Relaxed structures: Pbcn MgNb2O6(100) on I-42d CuBS2(103)

3 cells of MgNb2O6(100) on 2 of CuBS2(103), with [001] along [010]; the film is strained by +2.2% and −0.8% in the plane and −0.5% along its normal. The learned potential PET-MAD placed the film on the substrate, for up to three pairs of terminations. DFT then relaxed up to 6 Å on each side of the interface, with the rest of the substrate held and the rest of the film rigid, and the same atoms of each slab alone.

The interface (28 B, 28 Cu, 18 Mg, 36 Nb, 108 O and 56 S atoms), relaxed in r2SCAN+rVV10:
274
Lattice="4.9743 0 0 0 17.4331 0 0 0 53.76" pbc="T T F"
S 1.217 3.011 6.984
S 3.704 11.728 6.984
S 0.95 0.048 7.787
S 3.437 8.765 7.787
B 0.415 1.846 7.995
B 2.902 10.563 7.995
Cu 2.372 3.895 8.709
S 3.719 5.816 8.695
Cu 4.859 12.611 8.709
S 1.231 14.533 8.695
B 2.723 7.382 8.814
B 0.236 16.099 8.814
S 4.021 2.274 9.228
S 1.534 10.991 9.228
Cu 2.428 0.672 9.47
Cu 4.916 9.389 9.47
S 1.145 7.501 9.705
S 3.632 16.218 9.705
B 4.961 5.953 10.178
B 2.474 14.669 10.178
S 1.003 4.37 10.477
S 3.49 13.086 10.477
B 4.944 2.75 10.841
B 2.457 11.467 10.841
S 1.23 1.325 11.273
S 3.717 10.041 11.273
Cu 2.493 8.133 11.404
Cu 0.006 16.85 11.404
S 3.993 6.484 11.786
S 1.506 15.2 11.786
Cu 2.47 4.859 12.105
Cu 4.957 13.575 12.105
S 3.721 2.995 12.305
S 1.234 11.712 12.305
B 2.487 1.565 12.741
B 0 10.282 12.741
S 0.981 8.635 13.063
S 3.468 17.352 13.063
B 0 6.988 13.384
B 2.487 15.705 13.384
S 1.244 5.566 13.841
S 3.731 14.283 13.841
Cu 0 3.695 14.027
Cu 2.487 12.411 14.027
S 1.507 2.048 14.348
S 3.994 10.764 14.348
Cu 0 0.401 14.67
Cu 2.487 9.117 14.67
S 3.731 7.245 14.855
S 1.244 15.962 14.855
B 2.487 5.824 15.313
B 0 14.54 15.313
S 3.468 4.177 15.634
S 0.981 12.893 15.634
B 2.487 2.53 15.956
B 0 11.246 15.956
S 3.731 1.108 16.413
S 1.244 9.825 16.413
Cu 0 7.953 16.599
Cu 2.487 16.669 16.599
S 1.507 6.306 16.92
S 3.994 15.022 16.92
Cu 0 4.659 17.241
Cu 2.487 13.375 17.241
S 1.244 2.787 17.427
S 3.731 11.504 17.427
B 0 1.365 17.884
B 2.487 10.082 17.884
S 3.468 8.435 18.206
S 0.981 17.151 18.206
B 2.487 6.788 18.527
B 0 15.505 18.527
S 3.731 5.366 18.985
S 1.244 14.083 18.985
Cu 2.487 3.494 19.17
Cu 0 12.211 19.17
S 4.005 1.859 19.495
S 1.512 10.573 19.491
Cu 2.495 0.218 19.816
Cu 0.013 8.923 19.804
S 1.247 7.049 20.011
S 3.73 15.77 20.006
B 4.963 5.62 20.44
B 2.476 14.34 20.421
S 1.013 3.997 20.802
S 3.483 12.712 20.799
B 0.018 2.349 21.108
B 2.495 11.053 21.104
S 3.726 9.6 21.54
S 1.243 0.884 21.562
Cu 2.428 7.754 21.824
Cu 4.864 16.492 21.852
S 1.52 14.895 22.022
S 4.031 6.149 22.062
Cu 0.01 13.202 22.484
S 3.743 2.621 22.564
Cu 2.416 4.53 22.577
S 1.23 11.311 22.56
B 2.487 1.169 23.038
B 4.952 9.868 23.015
B 2.875 15.335 23.225
B 0.422 6.586 23.283
S 1.044 8.3 23.515
S 3.508 17.001 23.568
Cu 0.378 3.384 23.934
Cu 2.637 11.955 24.15
S 3.636 13.975 24.18
S 1.193 5.383 24.363
S 1.75 1.783 24.651
S 4.156 10.401 24.66
Cu 0.651 11.244 26.02
Cu 0.871 0.709 26.317
Mg 3.351 8.621 26.395
Mg 3.29 2.688 26.477
Mg 3.398 14.302 26.578
O 3.969 6.957 27.138
O 4.094 1.058 27.196
O 1.586 8.401 27.196
O 4.114 12.64 27.238
O 1.597 14.139 27.245
O 1.609 2.476 27.42
O 4.202 4.093 27.499
O 1.774 11.074 27.53
O 4.257 15.729 27.548
O 1.777 16.862 27.546
O 1.748 5.225 27.578
O 4.226 9.893 27.625
Nb 3.334 5.803 28.335
Nb 0.847 3.69 28.501
Nb 0.898 9.376 28.515
Nb 3.36 11.559 28.465
Nb 0.9 15.231 28.478
Nb 3.365 17.385 28.463
O 4.953 5.429 29.63
O 0.025 17.038 29.643
O 2.468 3.963 29.716
O 2.491 9.765 29.68
O 0.028 11.209 29.662
O 2.519 15.573 29.66
O 2.497 1.048 29.794
O 4.95 2.491 29.806
O 2.458 6.89 29.763
O 4.957 8.251 29.792
O 2.485 12.689 29.796
O 4.967 14.095 29.79
Nb 0.868 0.718 31.033
Nb 3.353 2.849 30.999
Nb 0.877 6.487 30.984
Nb 3.357 8.611 31.037
Nb 0.874 12.317 31.015
Nb 3.361 14.444 31.022
O 4.221 1.165 31.918
O 1.732 2.36 31.919
O 4.221 6.976 31.918
O 1.732 8.171 31.919
O 4.221 12.787 31.918
O 1.732 13.982 31.919
O 4.136 3.991 32.146
O 1.652 5.341 32.148
O 4.136 9.803 32.146
O 1.652 11.153 32.148
O 4.136 15.614 32.146
O 1.652 16.964 32.148
Mg 0.854 3.706 33.257
Mg 3.343 5.63 33.256
Mg 0.854 9.517 33.257
Mg 3.343 11.441 33.256
Mg 0.854 15.328 33.257
Mg 3.343 17.253 33.256
O 2.546 3.993 34.367
O 0.058 5.344 34.365
O 2.546 9.804 34.367
O 0.058 11.155 34.365
O 2.546 15.615 34.367
O 0.058 16.966 34.365
O 2.463 1.163 34.594
O 4.951 2.364 34.596
O 2.463 6.974 34.594
O 4.951 8.175 34.596
O 2.463 12.785 34.594
O 4.951 13.986 34.596
Nb 0.843 0.694 35.499
Nb 3.329 2.831 35.501
Nb 0.843 6.505 35.499
Nb 3.329 8.642 35.501
Nb 0.843 12.316 35.499
Nb 3.329 14.453 35.501
O 4.19 1.037 36.707
O 1.702 2.487 36.71
O 4.19 6.848 36.707
O 1.702 8.298 36.71
O 4.19 12.659 36.707
O 1.702 14.109 36.71
O 1.701 5.393 36.847
O 1.701 11.204 36.847
O 1.701 17.015 36.847
O 4.188 3.943 36.851
O 4.188 9.754 36.851
O 4.188 15.565 36.851
Nb 0.84 3.599 38.058
Nb 3.33 5.737 38.055
Nb 0.84 9.41 38.058
Nb 3.33 11.548 38.055
Nb 0.84 15.221 38.058
Nb 3.33 17.359 38.055
O 2.461 4.069 38.962
O 4.95 5.268 38.961
O 2.461 9.88 38.962
O 4.95 11.079 38.961
O 2.461 15.691 38.962
O 4.95 16.89 38.961
O 2.545 1.085 39.191
O 0.055 2.438 39.191
O 2.545 6.896 39.191
O 0.055 8.249 39.191
O 2.545 12.707 39.191
O 0.055 14.061 39.191
Mg 0.853 0.801 40.301
Mg 3.338 2.725 40.3
Mg 0.853 6.612 40.301
Mg 3.338 8.536 40.3
Mg 0.853 12.423 40.301
Mg 3.338 14.347 40.3
O 4.136 1.091 41.412
O 1.65 2.434 41.413
O 4.136 6.902 41.412
O 1.65 8.245 41.413
O 4.136 12.713 41.412
O 1.65 14.056 41.413
O 4.22 4.072 41.636
O 1.731 5.266 41.638
O 4.22 9.883 41.636
O 1.731 11.077 41.638
O 4.22 15.694 41.636
O 1.731 16.888 41.638
Nb 0.875 3.619 42.531
Nb 0.875 9.43 42.531
Nb 0.875 15.241 42.531
Nb 3.359 5.733 42.551
Nb 3.359 11.544 42.551
Nb 3.359 17.355 42.551
O 2.47 3.953 43.776
O 4.962 5.373 43.774
O 2.47 9.764 43.776
O 4.962 11.185 43.774
O 2.47 15.575 43.776
O 4.962 16.996 43.774
O 2.499 1.016 43.915
O 0.02 2.535 43.898
O 2.499 6.827 43.915
O 0.02 8.346 43.898
O 2.499 12.638 43.915
O 0.02 14.157 43.898
Nb 3.361 2.778 45.076
Nb 3.361 8.589 45.076
Nb 3.361 14.4 45.076
Nb 0.859 0.654 45.155
Nb 0.859 6.465 45.155
Nb 0.859 12.276 45.155
O 4.275 1.23 45.975
O 1.752 2.285 46.039
O 4.275 7.041 45.975
O 1.752 8.096 46.039
O 4.275 12.852 45.975
O 1.752 13.907 46.039
O 3.95 3.885 46.366
O 1.5 5.361 46.405
O 3.95 9.696 46.366
O 1.5 11.172 46.405
O 3.95 15.507 46.366
O 1.5 16.983 46.405
Mg 0.789 3.698 46.795
Mg 0.789 9.509 46.795
Mg 0.789 15.32 46.795

The strained slab of Pbcn MgNb2O6(100) alone (18 Mg, 36 Nb and 108 O atoms), relaxed in r2SCAN+rVV10:
162
Lattice="4.9743 0 0 0 17.4331 0 0 0 33.6" pbc="T T F"
Mg 3.284 2.72 6.779
Mg 3.284 8.531 6.779
Mg 3.283 14.342 6.779
O 4.001 1.064 7.189
O 1.468 2.566 7.21
O 4 6.875 7.189
O 1.468 8.377 7.21
O 4 12.686 7.189
O 1.468 14.188 7.21
O 4.229 4.143 7.547
O 4.229 9.954 7.547
O 4.229 15.765 7.547
O 1.765 5.227 7.615
O 1.765 11.039 7.615
O 1.766 16.849 7.615
Nb 3.334 5.774 8.435
Nb 3.334 11.586 8.435
Nb 3.335 17.396 8.435
Nb 0.873 3.659 8.512
Nb 0.873 9.47 8.513
Nb 0.873 15.281 8.513
O 2.497 3.912 9.688
O 0.003 5.406 9.676
O 2.497 9.723 9.688
O 0.003 11.217 9.676
O 2.497 15.534 9.688
O 0.003 17.028 9.676
O 2.467 1.067 9.81
O 4.947 2.48 9.805
O 2.467 6.878 9.81
O 4.947 8.291 9.805
O 2.467 12.689 9.81
O 4.947 14.102 9.805
Nb 0.868 0.696 11.027
Nb 0.868 6.507 11.027
Nb 0.868 12.318 11.027
Nb 3.357 2.815 11.051
Nb 3.357 8.626 11.051
Nb 3.357 14.437 11.051
O 4.215 1.168 11.941
O 1.726 2.363 11.942
O 4.215 6.979 11.941
O 1.726 8.174 11.942
O 4.215 12.79 11.941
O 1.726 13.985 11.942
O 4.13 3.995 12.169
O 1.646 5.345 12.171
O 4.13 9.806 12.169
O 1.646 11.156 12.171
O 4.13 15.617 12.169
O 1.646 16.967 12.171
Mg 0.847 3.709 13.28
Mg 3.336 5.634 13.279
Mg 0.847 9.52 13.28
Mg 3.336 11.445 13.279
Mg 0.847 15.331 13.28
Mg 3.336 17.256 13.279
O 2.54 3.996 14.39
O 0.051 5.348 14.389
O 2.54 9.807 14.39
O 0.051 11.159 14.389
O 2.54 15.618 14.39
O 0.051 16.97 14.389
O 2.457 1.166 14.617
O 4.944 2.367 14.619
O 2.457 6.977 14.617
O 4.944 8.178 14.619
O 2.457 12.788 14.617
O 4.944 13.989 14.619
Nb 0.836 0.698 15.523
Nb 3.322 2.834 15.524
Nb 0.836 6.509 15.523
Nb 3.322 8.645 15.524
Nb 0.836 12.32 15.523
Nb 3.322 14.456 15.524
O 4.184 1.041 16.73
O 1.696 2.49 16.733
O 4.184 6.852 16.73
O 1.696 8.301 16.733
O 4.184 12.663 16.73
O 1.696 14.112 16.733
O 4.181 3.946 16.875
O 1.695 5.396 16.87
O 4.181 9.757 16.875
O 1.695 11.207 16.87
O 4.181 15.568 16.875
O 1.695 17.018 16.87
Nb 0.834 3.602 18.081
Nb 3.324 5.74 18.078
Nb 0.834 9.413 18.081
Nb 3.324 11.551 18.078
Nb 0.834 15.224 18.081
Nb 3.324 17.362 18.078
O 2.455 4.072 18.985
O 4.943 5.271 18.984
O 2.455 9.883 18.985
O 4.943 11.082 18.984
O 2.455 15.694 18.985
O 4.943 16.893 18.984
O 2.538 1.088 19.214
O 0.048 2.442 19.214
O 2.538 6.899 19.214
O 0.048 8.253 19.214
O 2.538 12.71 19.214
O 0.048 14.064 19.214
Mg 0.847 0.804 20.324
Mg 3.332 2.728 20.323
Mg 0.847 6.615 20.324
Mg 3.332 8.54 20.323
Mg 0.847 12.426 20.324
Mg 3.332 14.351 20.323
O 4.129 1.095 21.435
O 1.643 2.437 21.436
O 4.129 6.906 21.435
O 1.643 8.248 21.436
O 4.129 12.717 21.435
O 1.643 14.059 21.436
O 4.213 4.076 21.659
O 1.725 5.269 21.661
O 4.213 9.887 21.659
O 1.725 11.081 21.661
O 4.213 15.698 21.659
O 1.725 16.892 21.661
Nb 0.868 3.622 22.554
Nb 3.353 5.736 22.574
Nb 0.868 9.433 22.554
Nb 3.353 11.547 22.574
Nb 0.868 15.244 22.554
Nb 3.353 17.358 22.574
O 2.463 3.956 23.799
O 4.955 5.377 23.797
O 2.463 9.767 23.799
O 4.955 11.188 23.797
O 2.463 15.578 23.799
O 4.955 16.999 23.797
O 2.493 1.019 23.938
O 0.014 2.538 23.921
O 2.493 6.83 23.938
O 0.014 8.349 23.921
O 2.493 12.641 23.938
O 0.014 14.16 23.921
Nb 3.355 2.781 25.099
Nb 3.355 8.592 25.099
Nb 3.355 14.403 25.099
Nb 0.853 0.657 25.178
Nb 0.853 6.468 25.178
Nb 0.853 12.279 25.178
O 4.269 1.234 25.998
O 4.269 7.045 25.998
O 4.269 12.856 25.998
O 1.746 2.288 26.063
O 1.746 8.099 26.063
O 1.746 13.91 26.063
O 3.944 3.888 26.389
O 1.493 5.364 26.428
O 3.944 9.699 26.389
O 1.493 11.175 26.428
O 3.944 15.51 26.389
O 1.493 16.986 26.428
Mg 0.783 3.701 26.818
Mg 0.783 9.512 26.818
Mg 0.783 15.323 26.818

The interface (28 B, 28 Cu, 18 Mg, 36 Nb, 108 O and 56 S atoms), relaxed in r2SCAN+rVV10:
274
Lattice="4.9743 0 0 0 17.4331 0 0 0 53.76" pbc="T T F"
S 4.238 2.292 7.046
S 1.751 11.009 7.046
Cu 2.61 3.634 7.289
Cu 0.122 12.35 7.289
S 1.152 7.346 7.428
S 3.639 16.063 7.428
Cu 2.885 0.681 7.803
Cu 0.398 9.398 7.803
S 0.986 4.412 8.424
S 3.473 13.129 8.424
B 0.377 6.157 8.485
B 2.864 14.873 8.485
B 4.932 2.713 8.752
B 2.445 11.429 8.752
S 1.232 1.282 9.213
Cu 2.366 8.104 9.244
S 3.719 9.999 9.213
Cu 4.853 16.821 9.244
S 4.014 6.516 9.753
S 1.527 15.232 9.753
Cu 2.5 4.856 10.045
Cu 0.013 13.572 10.045
S 3.738 2.974 10.271
S 1.251 11.691 10.271
B 2.47 1.548 10.697
B 4.957 10.265 10.697
S 0.994 8.628 11.018
S 3.481 17.345 11.018
B 4.972 7.001 11.378
B 2.485 15.717 11.378
S 1.248 5.566 11.809
S 3.735 14.282 11.809
Cu 0.002 3.692 12.004
Cu 2.489 12.409 12.004
S 1.507 2.048 12.318
S 3.994 10.764 12.318
Cu 0 0.401 12.639
Cu 2.487 9.117 12.639
S 3.731 7.245 12.825
S 1.244 15.962 12.825
B 2.487 5.824 13.282
B 0 14.54 13.282
S 3.468 4.177 13.603
S 0.981 12.893 13.603
B 2.487 2.53 13.925
B 0 11.246 13.925
S 3.731 1.108 14.382
S 1.244 9.825 14.382
Cu 0 7.953 14.568
Cu 2.487 16.669 14.568
S 1.507 6.306 14.889
S 3.994 15.022 14.889
Cu 0 4.659 15.211
Cu 2.487 13.375 15.211
S 1.244 2.787 15.396
S 3.731 11.504 15.396
B 0 1.365 15.854
B 2.487 10.082 15.854
S 3.468 8.435 16.175
S 0.981 17.151 16.175
B 2.487 6.788 16.496
B 0 15.505 16.496
S 3.731 5.366 16.954
S 1.244 14.083 16.954
Cu 2.487 3.494 17.139
Cu 0 12.211 17.139
S 3.994 1.847 17.461
S 1.507 10.564 17.461
Cu 2.487 0.2 17.782
Cu 0 8.917 17.782
S 1.244 7.045 17.968
S 3.731 15.762 17.968
B 0 5.623 18.425
B 2.487 14.34 18.425
S 0.981 3.976 18.746
S 3.468 12.693 18.746
B 4.973 2.328 19.076
B 2.484 11.041 19.078
S 1.233 0.893 19.497
S 3.718 9.604 19.499
Cu 2.477 7.741 19.712
Cu 4.965 16.465 19.709
S 3.987 6.106 20.035
S 1.499 14.826 20.027
Cu 2.472 4.457 20.407
Cu 4.963 13.17 20.411
S 3.725 2.569 20.551
S 1.231 11.277 20.558
B 2.455 1.144 20.964
B 4.938 9.839 20.974
S 0.998 8.223 21.326
S 3.484 16.953 21.32
B 4.965 6.635 21.636
B 2.479 15.362 21.623
S 1.158 5.093 22.111
S 3.642 13.82 22.097
Cu 4.82 3.261 22.438
Cu 2.433 11.947 22.378
S 1.533 1.664 22.566
S 4 10.312 22.581
B 0.242 13.934 23
Cu 0.032 17.339 23.007
B 2.725 5.207 23.056
S 3.745 6.765 23.145
Cu 2.446 8.617 23.061
S 1.274 15.472 23.135
B 2.948 2.103 23.75
B 0.416 10.707 23.79
S 0.913 12.538 24.032
S 3.392 3.878 24.143
S 3.773 0.836 24.641
S 1.337 9.596 24.752
Mg 0.182 7.673 26.542
Mg 0.174 1.785 26.562
Mg 0.217 13.427 26.635
O 4.469 3.463 27.045
O 4.483 15.112 26.994
O 1.989 1.975 27.074
O 1.997 7.755 27.052
O 4.406 9.271 27.134
O 2.023 13.632 27.109
O 4.256 6.221 27.378
O 4.216 12.015 27.404
O 4.244 0.414 27.506
O 1.744 5.102 27.458
O 1.695 10.946 27.481
O 1.719 16.754 27.473
Nb 0.166 4.572 28.281
Nb 0.14 10.392 28.337
Nb 0.152 16.187 28.287
Nb 2.595 0.895 28.387
Nb 2.628 6.681 28.353
Nb 2.609 12.505 28.381
O 3.493 4.939 29.523
O 1.003 6.426 29.541
O 3.478 16.543 29.54
O 0.999 0.605 29.577
O 3.475 10.759 29.553
O 0.979 12.243 29.554
O 3.508 2.066 29.68
O 1.024 3.469 29.664
O 3.513 7.854 29.665
O 1.02 9.273 29.682
O 3.513 13.68 29.667
O 1.014 15.086 29.668
Nb 0.129 1.716 30.914
Nb 2.623 3.84 30.884
Nb 0.133 7.517 30.901
Nb 2.619 9.642 30.9
Nb 0.127 13.347 30.919
Nb 2.615 15.461 30.886
O 1.76 2.17 31.805
O 4.245 3.365 31.804
O 1.76 7.981 31.805
O 4.245 9.176 31.804
O 1.76 13.792 31.805
O 4.245 14.987 31.804
O 4.33 0.538 32.032
O 1.84 4.999 32.034
O 4.33 6.349 32.032
O 1.84 10.81 32.034
O 4.33 12.16 32.032
O 1.84 16.621 32.034
Mg 2.639 0.824 33.143
Mg 0.149 4.71 33.141
Mg 2.639 6.635 33.143
Mg 0.149 10.521 33.141
Mg 2.639 12.446 33.143
Mg 0.149 16.332 33.141
O 0.946 0.537 34.253
O 3.434 4.997 34.251
O 0.946 6.348 34.253
O 3.434 10.807 34.251
O 0.946 12.159 34.253
O 3.434 16.619 34.251
O 3.516 2.166 34.482
O 1.029 3.367 34.48
O 3.516 7.977 34.482
O 1.029 9.178 34.48
O 3.516 13.788 34.482
O 1.029 14.989 34.48
Nb 0.164 1.699 35.387
Nb 2.649 3.835 35.385
Nb 0.164 7.51 35.387
Nb 2.649 9.646 35.385
Nb 0.164 13.321 35.387
Nb 2.649 15.458 35.385
O 1.79 2.043 36.596
O 4.276 3.492 36.593
O 1.79 7.854 36.596
O 4.276 9.303 36.593
O 1.79 13.665 36.596
O 4.276 15.114 36.593
O 4.279 0.587 36.737
O 1.791 4.948 36.733
O 4.279 6.398 36.737
O 1.791 10.759 36.733
O 4.279 12.209 36.737
O 1.791 16.57 36.733
Nb 2.652 0.931 37.944
Nb 0.162 4.604 37.941
Nb 2.652 6.742 37.944
Nb 0.162 10.415 37.941
Nb 2.652 12.553 37.944
Nb 0.162 16.226 37.941
O 1.031 0.461 38.848
O 3.517 5.073 38.847
O 1.031 6.272 38.848
O 3.517 10.884 38.847
O 1.031 12.083 38.848
O 3.517 16.695 38.847
O 3.438 2.091 39.077
O 0.948 3.445 39.076
O 3.438 7.902 39.077
O 0.948 9.256 39.076
O 3.438 13.713 39.077
O 0.948 15.067 39.076
Mg 0.154 1.804 40.186
Mg 2.639 3.729 40.187
Mg 0.154 7.615 40.186
Mg 2.639 9.54 40.187
Mg 0.154 13.427 40.186
Mg 2.639 15.351 40.187
O 1.843 2.096 41.299
O 4.331 3.438 41.297
O 1.843 7.907 41.299
O 4.331 9.249 41.297
O 1.843 13.718 41.299
O 4.331 15.06 41.297
O 4.247 0.457 41.522
O 1.761 5.075 41.523
O 4.247 6.268 41.522
O 1.761 10.886 41.523
O 4.247 12.079 41.522
O 1.761 16.697 41.523
Nb 2.618 0.911 42.416
Nb 0.133 4.608 42.437
Nb 2.618 6.722 42.416
Nb 0.133 10.419 42.437
Nb 2.618 12.533 42.416
Nb 0.133 16.23 42.437
O 1.023 0.577 43.662
O 3.505 4.967 43.66
O 1.023 6.388 43.662
O 3.505 10.778 43.66
O 1.023 12.199 43.662
O 3.505 16.589 43.66
O 3.472 1.995 43.784
O 0.993 3.514 43.801
O 3.472 7.806 43.784
O 0.993 9.325 43.801
O 3.472 13.617 43.784
O 0.993 15.136 43.801
Nb 0.131 1.752 44.961
Nb 2.633 3.876 45.04
Nb 0.131 7.563 44.961
Nb 2.633 9.687 45.04
Nb 0.131 13.374 44.961
Nb 2.633 15.498 45.04
O 1.74 2.245 45.925
O 4.191 3.299 45.86
O 1.74 8.056 45.925
O 4.191 9.111 45.86
O 1.74 13.867 45.925
O 4.191 14.921 45.86
O 4.516 0.645 46.252
O 1.992 4.98 46.291
O 4.516 6.456 46.252
O 1.992 10.791 46.291
O 4.516 12.267 46.252
O 1.992 16.602 46.291
Mg 2.703 0.832 46.681
Mg 2.703 6.643 46.681
Mg 2.703 12.454 46.681
